Relaxed surfaces of Bi3GaO6 (Cmc21)

Miller indices refer to the conventional cell with roughly a = 9.3 Å, b = 11.7 Å, c = 5.6 Å. A slab's termination, or an adsorbate's site, needn't be the most stable one. Unless it was free, the lattice is the bulk crystal's, which may come from another functional.

A (110) slab (12 Bi, 4 Ga and 24 O atoms), relaxed in r2SCAN+rVV10 with the first 16 atoms held:
40
Lattice="5.4756 0 0 0 7.4816 0 0 0 28.2959" pbc="T T F"
O 3.994 6.337 11.395
O 1.256 6.841 11.802
Bi 2.675 4.635 11.907
O 1.46 2.522 12.526
Ga 5.151 2.786 12.739
O 4.312 1.283 13.497
Bi 5.413 6.701 13.573
O 4.245 4.044 13.754
O 1.507 5.021 14.542
Bi 2.675 2.364 14.722
O 1.574 0.3 14.799
Ga 2.413 6.279 15.557
O 4.198 6.542 15.769
Bi 5.413 4.43 16.389
O 3.994 2.224 16.494
O 1.256 2.728 16.901
Bi 2.46 0.836 7.625
O 1.817 3.118 7.586
O 1.672 6.297 7.852
Ga 2.447 4.691 8.279
O 4.247 4.869 8.529
O 4.061 0.679 8.949
Bi 5.438 2.976 9.072
O 1.38 1.102 9.474
Bi 5.422 6.48 9.616
O 1.461 4.381 9.934
O 4.311 3.192 11.11
Bi 2.702 0.852 11.269
Bi 5.44 0.731 17.027
O 1.574 5.873 17.186
O 4.199 4.684 18.362
Bi 2.684 2.585 18.68
O 4.118 0.481 18.822
Bi 2.7 6.089 19.224
O 1.323 0.904 19.347
O 1.509 4.195 19.766
Ga 5.185 4.373 20.017
O 4.41 2.768 20.444
Bi 5.198 0.747 20.671
O 4.555 5.946 20.71

A (130) slab (18 Bi, 6 Ga and 36 O atoms), relaxed in r2SCAN+rVV10 with the first 20 atoms held:
60
Lattice="5.4756 0 0 0 15.2478 0 0 0 24.6486" pbc="T T F"
O 4.312 4.637 10.818
O 1.507 13.264 11.111
Bi 5.413 15.202 11.066
Bi 5.412 8.231 11.231
O 3.994 9.873 11.482
O 1.46 3.355 11.731
O 4.312 1.802 11.989
Ga 5.151 3.484 12.045
O 1.256 10.12 12.081
Bi 2.675 5.506 12.201
Bi 5.413 11.859 12.447
O 3.994 7.245 12.568
Ga 2.413 13.881 12.604
O 1.574 0.315 12.659
O 4.198 14.01 12.917
O 1.256 7.492 13.166
Bi 2.674 9.134 13.418
O 4.245 4.102 13.538
Bi 2.675 2.163 13.583
O 1.574 12.728 13.831
O 4.468 13.453 7.067
O 1.202 6.896 7.558
Bi 5.42 8.766 7.59
Bi 0.052 1.714 7.765
O 4.225 3.303 8.149
O 1.526 12.105 8.235
Bi 2.859 14.103 8.21
Ga 5.195 12.262 8.261
O 1.352 3.496 8.431
O 4.402 10.576 8.499
Bi 0.015 5.116 8.842
O 3.973 0.705 8.9
Ga 2.351 7.373 8.912
O 4.166 7.627 8.893
O 1.489 9.075 9.058
O 1.143 1.042 9.511
O 4.049 13.003 9.662
Bi 2.784 2.569 9.781
Bi 2.658 11.022 9.872
O 1.782 6.162 10.204
O 4.52 11.204 14.444
Bi 5.396 6.344 14.777
Bi 0.046 14.796 14.868
O 1.311 4.362 14.987
O 3.881 1.076 15.138
O 4.226 8.29 15.591
O 1.235 1.413 15.749
Ga 5.089 9.992 15.737
O 1.428 9.738 15.756
Bi 2.753 12.249 15.807
O 1.664 6.79 16.15
O 4.09 13.869 16.218
Bi 0.121 3.262 16.438
Ga 2.457 5.104 16.388
O 4.264 5.26 16.414
O 1.487 14.062 16.499
Bi 2.79 0.403 16.884
Bi 2.682 8.599 17.059
O 3.94 10.469 17.09
O 1.73 3.912 17.582

A (110) slab (18 Bi, 6 Ga and 36 O atoms), relaxed in r2SCAN+rVV10 with the first 26 atoms held:
60
Lattice="5.4756 0 0 0 7.4816 0 0 0 35.608" pbc="T T F"
O 4.312 1.283 13.497
Bi 5.413 6.701 13.573
O 4.245 4.044 13.754
O 1.507 5.021 14.542
Bi 2.675 2.364 14.722
O 1.574 0.3 14.799
Ga 2.413 6.279 15.557
O 4.198 6.542 15.769
Bi 5.413 4.43 16.389
O 3.994 2.224 16.494
O 1.256 2.728 16.901
Bi 5.412 0.662 17.061
O 1.574 5.856 17.186
O 4.312 4.792 18.422
Bi 2.674 2.504 18.547
O 3.994 0.438 18.707
O 1.256 0.942 19.114
Bi 2.675 6.218 19.219
O 1.46 4.105 19.839
Ga 5.151 4.369 20.051
O 4.312 2.866 20.809
Bi 5.413 0.802 20.886
O 4.245 5.627 21.066
O 1.507 6.604 21.854
Bi 2.675 3.947 22.035
O 1.574 1.883 22.111
Bi 2.445 0.878 7.611
O 1.841 3.157 7.611
O 1.657 6.327 7.899
Ga 2.459 4.73 8.316
O 4.264 4.914 8.529
O 4.114 0.715 8.834
Bi 5.45 3.011 9.092
O 1.398 1.14 9.48
Bi 5.424 6.521 9.602
O 1.469 4.428 9.963
O 4.315 3.23 11.119
Bi 2.696 0.901 11.287
O 3.968 6.352 11.421
O 1.277 6.898 11.848
Bi 2.682 4.69 11.951
O 1.459 2.448 12.509
Ga 5.155 2.785 12.732
Ga 2.418 0.381 22.876
O 4.197 0.718 23.099
Bi 5.42 5.958 23.657
O 4.015 3.749 23.76
O 1.23 4.296 24.187
Bi 5.433 2.265 24.321
O 1.577 7.418 24.489
O 4.207 6.22 25.646
Bi 2.686 4.127 26.006
O 4.136 2.026 26.128
Bi 2.713 0.155 26.517
O 1.376 2.451 26.774
O 1.526 5.734 27.079
Ga 5.197 5.918 27.292
O 4.394 4.321 27.709
O 4.579 0.009 27.997
Bi 5.182 2.288 27.997

A (111) slab (36 Bi, 12 Ga and 72 O atoms), relaxed in r2SCAN+rVV10 with the first 42 atoms held:
120
Lattice="9.2712 0 0 -2.5549 14.7434 0 0 0 27.6088" pbc="T T F"
Bi 5.71 4.087 11.613
Bi 4.432 11.459 11.613
Bi 0.593 2.992 12.108
Bi -0.684 10.363 12.108
O 2.875 3.987 12.257
O 1.598 11.359 12.257
O 7.548 2.958 12.445
O 6.602 5.969 12.362
O 6.271 10.33 12.445
O 5.324 13.341 12.362
Bi -0.572 6.56 12.51
O 2.242 6.679 12.465
Bi -1.85 13.931 12.51
O 0.964 14.051 12.465
Bi 3.877 1.464 13.3
Bi 2.599 8.836 13.3
O 1.259 1.38 13.471
O -0.018 8.751 13.471
Ga 2.396 5.181 13.591
Ga 1.118 12.552 13.591
O 5.994 0.734 13.876
O 0.688 4.455 13.896
O 4.717 8.106 13.876
O -0.59 11.827 13.896
O 5.281 3.412 13.976
O 4.004 10.784 13.976
Ga 6.831 2.405 14.094
Ga 5.554 9.776 14.094
Bi 5.66 6.175 14.803
O 7.812 6.69 14.797
Bi 4.382 13.546 14.803
O 6.535 14.062 14.797
O 3.237 5.594 15.147
O 1.96 12.966 15.147
O 3.283 1.219 15.419
O 8.098 2.356 15.394
O 2.005 8.591 15.419
O 6.821 9.728 15.394
Bi 0.836 1.079 15.592
Bi -0.441 8.451 15.592
Bi -0.328 4.647 15.996
Bi -1.605 12.019 15.996
Bi 1.246 10.763 7.533
Bi 6.516 2.553 7.813
Bi 5.464 9.878 7.78
O 3.089 9.676 8.035
O 1.895 12.593 8.046
O -1.745 10.658 8.119
O 4.495 2.488 8.218
O 3.126 5.769 8.182
Bi 5.125 5.945 8.25
O -1.013 6.079 8.26
Bi 4.23 13.438 8.27
O 6.373 13.625 8.534
O 8.656 2.904 8.667
O 6.845 0.776 8.899
Bi -0.554 8.001 8.895
O 5.77 8.154 8.908
Bi 0.802 1.157 8.981
Ga 7.057 12.071 9.193
O 6.464 4.17 9.335
Ga 8.35 4.595 9.282
O 5.238 11.308 9.349
O 0.936 10.241 9.547
O 2.883 0.162 9.559
Ga 3.694 1.838 9.708
O 1.403 7.534 9.738
Ga 2.426 9.076 9.692
O 2.039 2.68 9.93
Bi 2.339 5.526 10.28
O 3.494 13.426 10.267
O 4.672 6.102 10.353
Bi 1.093 13.045 10.351
O -1.232 12.399 10.703
O -0.04 5.02 10.82
O 0.001 0.711 10.919
O -1.311 7.973 10.861
O 3.659 9.148 11.01
O 4.953 1.8 11.074
Bi 6.899 0.544 11.216
Bi 5.603 7.868 11.243
Bi 3.851 3.386 16.411
O 6.601 4.747 16.398
O 5.327 12.102 16.429
Bi 2.483 10.903 16.489
O 5.464 7.266 16.758
O 3.964 14.589 16.766
O 1.763 3.395 16.852
Bi 2.663 7.127 16.881
O 0.365 10.727 16.851
O 0.472 6.706 17.048
O -0.836 14.01 17.085
Bi 1.517 14.496 17.07
Ga 5.954 5.725 17.802
Ga 4.524 13.031 17.798
O 4.388 1.931 17.93
O 2.92 9.221 17.892
Bi 5.725 9.055 17.965
O 4.25 5.028 18.113
O 2.915 12.252 18.131
O -1.442 8.614 18.186
Bi 7.568 1.375 18.288
O -0.22 4.435 18.418
Ga -0.408 10.215 18.521
O -1.591 11.644 18.468
Ga 1.177 3.248 18.66
O 5.674 14.083 18.749
O 0.526 1.518 18.857
Bi -0.4 6.551 19.132
Bi -1.389 13.881 19.145
O 6.87 5.975 19.285
O 0.842 14.577 19.324
O 4.773 7.948 19.463
O 2.207 6.892 19.624
O 0.691 9.532 19.755
O 6.286 1.118 19.919
O 2.451 3.77 19.874
Bi 4.264 1.588 20.017
Bi 2.733 8.978 19.976
Bi 3.685 5.478 20.091

A (131) slab (24 Bi, 8 Ga and 48 O atoms), relaxed in r2SCAN+rVV10 with the first 33 atoms held:
80
Lattice="9.2712 0 0 -1.526 10.7663 0 0 0 26.9937" pbc="T T F"
O 1.234 7.805 11.523
O 1.965 2.417 11.563
Bi -0.883 6.912 11.783
O 5.77 7.1 11.813
O 7.879 0.29 11.905
Ga 3.673 1.748 11.977
Bi 5.104 5.054 12.334
Bi 0.705 0.067 12.472
O 2.788 5.349 12.503
O 1.993 10.727 12.543
O 7.794 8.779 12.813
Bi 5.348 9.002 12.8
Bi 0.95 4.016 12.939
Ga 2.071 7.012 13.009
O 4.514 2.775 13.217
O 7.387 4.598 13.232
Bi 6.937 2.158 13.49
O 3.338 8.099 13.725
O 0.521 6.331 13.762
O -0.182 1.854 13.906
O 5.994 0.282 14.524
O 5.199 5.66 14.564
Bi 2.351 10.156 14.784
O -0.267 10.343 14.814
O 1.842 3.533 14.906
Ga 6.907 4.991 14.978
Bi -0.933 8.298 15.335
O 6.753 3.204 15.544
Bi 3.939 3.311 15.473
O 6.022 8.592 15.504
O 3.283 1.256 15.814
Bi 0.836 1.478 15.801
Bi 4.184 7.259 15.94
Bi -0.894 6.696 7.597
O -0.105 8.703 7.658
O 0.851 5.74 7.897
O 7.222 4.705 8.561
O 2.746 3.768 8.858
Bi 5.242 3.671 8.995
O 6.525 9.861 8.984
Ga -1.017 9.283 9.092
O 3.074 7.726 9.226
Bi 1.957 1.899 9.409
Bi 2.027 5.65 9.631
Bi 5.167 7.606 9.577
O 8.844 2.149 9.688
O 7.966 7.462 9.667
Bi 7.186 0.727 9.932
Ga 8.112 3.857 9.923
O 4.624 5.431 9.93
O 4.108 1.594 10.176
O -0.128 10.298 10.332
Bi 2.175 9.426 10.399
O 6.471 3.299 10.76
O 0.087 4.853 10.813
O 4.406 9.32 10.884
Ga 5.307 10.255 16.026
O 1.337 7.958 16.094
O 7.706 5.991 16.309
Bi 0.86 5.397 16.415
O 3.002 5.195 16.936
O 3.689 9.979 16.903
O 8.137 0.369 16.984
O -0.008 3.495 17.404
O -0.899 8.871 17.464
O 5.217 6.641 17.7
Bi 7.095 2.788 17.829
O 4.612 3.034 17.761
Ga 0.854 8.178 17.872
Bi 3.846 0.475 18.167
O 1.575 0.972 18.258
O 0.463 6.43 18.301
Bi 7.221 6.503 18.396
Bi 3.898 4.696 18.822
Bi 7.626 10.547 18.805
Ga 0.865 2.735 18.894
O 6.821 4.539 18.905
O 1.59 9.44 18.901
O 8.641 1.823 19.472
O 2.249 3.581 19.559

A (101) slab (30 Bi, 10 Ga and 60 O atoms), relaxed in r2SCAN+rVV10 with the first 40 atoms held:
100
Lattice="10.8739 0 0 0 11.6462 0 0 0 26.0689" pbc="T T F"
O 3.463 6.147 10.809
O 8.9 11.323 10.809
Ga 5.273 2.244 11.093
O 3.526 2.937 11.14
O 8.963 2.886 11.14
Ga 10.71 3.579 11.093
Bi 5.405 7.006 11.318
Bi 10.842 10.463 11.318
O 1.861 0.324 11.743
O 7.298 5.499 11.743
O 7.554 8.709 11.961
O 2.117 8.76 11.961
Bi 9.28 7.15 12.23
Bi 3.843 10.319 12.23
O 6.172 2.583 12.635
O 0.735 3.24 12.635
O 0.759 6.451 12.675
O 6.196 11.018 12.675
Bi 8.346 1.327 12.774
Bi 2.91 4.496 12.774
O 10.278 0.324 13.175
O 4.841 5.499 13.175
Ga 1.215 8.067 13.458
O 4.905 8.709 13.505
O 10.341 8.76 13.505
Ga 6.652 9.403 13.458
Bi 1.346 1.183 13.683
Bi 6.783 4.64 13.683
O 8.677 6.147 14.108
O 3.24 11.323 14.108
O 3.496 2.886 14.326
O 8.933 2.937 14.326
Bi 5.221 1.327 14.595
Bi 10.658 4.496 14.595
O 7.574 0.628 15.04
O 2.137 5.195 15.04
O 2.114 8.406 15
O 7.551 9.064 15
Bi 4.288 7.15 15.139
Bi 9.725 10.319 15.139
O 4.941 8.395 7.404
O 10.378 9.074 7.404
Bi 6.66 7.334 7.582
Bi 1.223 10.136 7.582
Bi 5.199 1.049 8.115
Bi 10.636 4.774 8.115
O 9.251 6.423 8.139
O 3.814 11.046 8.139
O 3.477 2.566 8.208
O 8.914 3.257 8.208
O 7.311 0.456 8.705
O 1.874 5.367 8.705
Ga 9.493 8.171 8.691
Ga 4.056 9.299 8.691
O 2.267 8.733 8.781
O 7.704 8.736 8.781
Bi 9.245 1.284 8.971
Bi 3.808 4.539 8.971
O 6.042 6.247 9.276
O 0.605 11.222 9.276
O 0.565 2.603 9.697
O 6.002 3.221 9.697
Bi 2.262 1.312 9.807
Bi 7.699 4.511 9.807
O 4.995 0.645 10.253
O 10.432 5.178 10.253
Bi 1.543 7.104 10.322
Bi 6.98 10.365 10.322
O 10.246 8.434 10.356
O 4.809 9.035 10.356
O 6.128 5.934 15.739
O 0.691 11.535 15.739
Ga 8.027 2.239 15.847
Ga 2.59 3.584 15.847
O 0.867 2.838 15.912
O 6.304 2.985 15.912
Bi 8.15 6.902 16.14
Bi 2.713 10.567 16.14
O 10.447 8.58 16.338
O 5.01 8.89 16.338
O 4.709 0.31 16.581
O 10.146 5.513 16.581
Bi 1.244 7.297 16.87
Bi 6.681 10.173 16.87
O 9.117 2.208 17.272
O 3.68 3.615 17.272
Bi 0.05 1.133 17.482
Bi 5.487 4.69 17.482
O 4.231 6.642 17.655
O 9.668 10.827 17.655
O 7.809 8.676 17.882
O 2.372 8.793 17.882
Ga 4.186 8.454 18.027
Ga 9.623 9.016 18.027
O 2.377 0.218 18.07
O 7.814 5.605 18.07
Bi 4.294 0.453 18.622
Bi 9.731 5.37 18.622
O 10.39 7.452 18.725
O 4.953 10.017 18.725
